Relaxed surfaces of BaCu2SnSe4 (Ama2)

Miller indices refer to the conventional cell with roughly a = 11.1 Å, b = 11.2 Å, c = 6.8 Å. A slab's termination, or an adsorbate's site, needn't be the most stable one. Unless it was free, the lattice is the bulk crystal's, which may come from another functional.

A (010) slab (4 Ba, 8 Cu, 16 Se and 4 Sn atoms), relaxed in r2SCAN with the first 14 atoms held:
32
Lattice="6.804 0 0 0 11.1538 0 0 0 26.5292" pbc="T T F"
Cu 2.807 1.435 11.035
Cu 2.807 4.142 11.035
Se 5.147 0.795 11.391
Se 5.147 4.781 11.391
Se 1.745 6.372 11.423
Se 1.745 10.358 11.423
Cu 6.209 7.012 11.779
Cu 6.209 9.718 11.779
Sn 6.198 2.788 12.574
Se 1.898 2.788 12.954
Se 5.165 8.365 13.575
Ba 3.415 0 14.245
Ba 3.415 5.577 14.245
Se 5.165 2.788 14.914
Se 1.702 8.365 7.846
Ba 0.28 0.097 8.829
Ba 0.28 5.48 8.829
Se 2.003 2.788 9.09
Se 5.32 8.365 9.847
Sn 2.771 8.365 10.13
Se 1.834 8.365 15.713
Sn 6.068 8.365 16.011
Cu 6.032 1.435 16.866
Cu 6.032 4.142 16.866
Se 1.552 0.783 17.1
Se 1.552 4.794 17.1
Cu 2.842 6.787 17.11
Cu 2.842 9.944 17.11
Se 5.12 6.352 17.252
Se 5.12 10.379 17.252
Sn 2.959 2.788 17.588
Se 5.172 2.788 18.692

A (010) slab (6 Ba, 12 Cu, 24 Se and 6 Sn atoms), relaxed in r2SCAN with the first 21 atoms held:
48
Lattice="6.804 0 0 0 11.1538 0 0 0 32.2045" pbc="T T F"
Sn 6.198 2.788 12.574
Se 1.898 2.788 12.954
Se 5.165 8.365 13.575
Ba 3.415 0 14.245
Ba 3.415 5.577 14.245
Se 5.165 2.788 14.914
Se 1.898 8.365 15.535
Sn 6.198 8.365 15.915
Cu 6.209 1.435 16.71
Cu 6.209 4.142 16.71
Se 1.745 0.795 17.066
Se 1.745 4.781 17.066
Se 5.147 6.372 17.099
Se 5.147 10.358 17.099
Cu 2.807 7.012 17.454
Cu 2.807 9.718 17.454
Sn 2.796 2.788 18.25
Se 5.3 2.788 18.629
Se 1.763 8.365 19.251
Ba 0.013 0 19.92
Ba 0.013 5.577 19.92
Se 1.657 8.365 7.926
Ba 0.225 0.073 8.871
Ba 0.225 5.504 8.871
Se 1.924 2.788 9.024
Se 5.258 8.365 9.85
Sn 2.713 8.365 10.218
Cu 2.683 1.482 10.959
Cu 2.683 4.095 10.959
Se 5.067 0.793 11.38
Se 5.067 4.784 11.38
Se 1.708 6.366 11.522
Se 1.708 10.365 11.522
Cu 6.153 7.024 11.759
Cu 6.153 9.706 11.759
Se 1.78 2.788 20.666
Se 5.248 8.365 21.386
Sn 2.677 8.365 21.686
Cu 2.651 1.425 22.593
Cu 2.651 4.152 22.593
Se 4.978 0.781 22.775
Se 4.978 4.796 22.775
Cu 6.26 6.796 22.794
Cu 6.26 9.935 22.794
Se 1.733 6.362 22.942
Se 1.733 10.369 22.942
Sn 6.396 2.788 23.248
Se 1.783 2.788 24.402
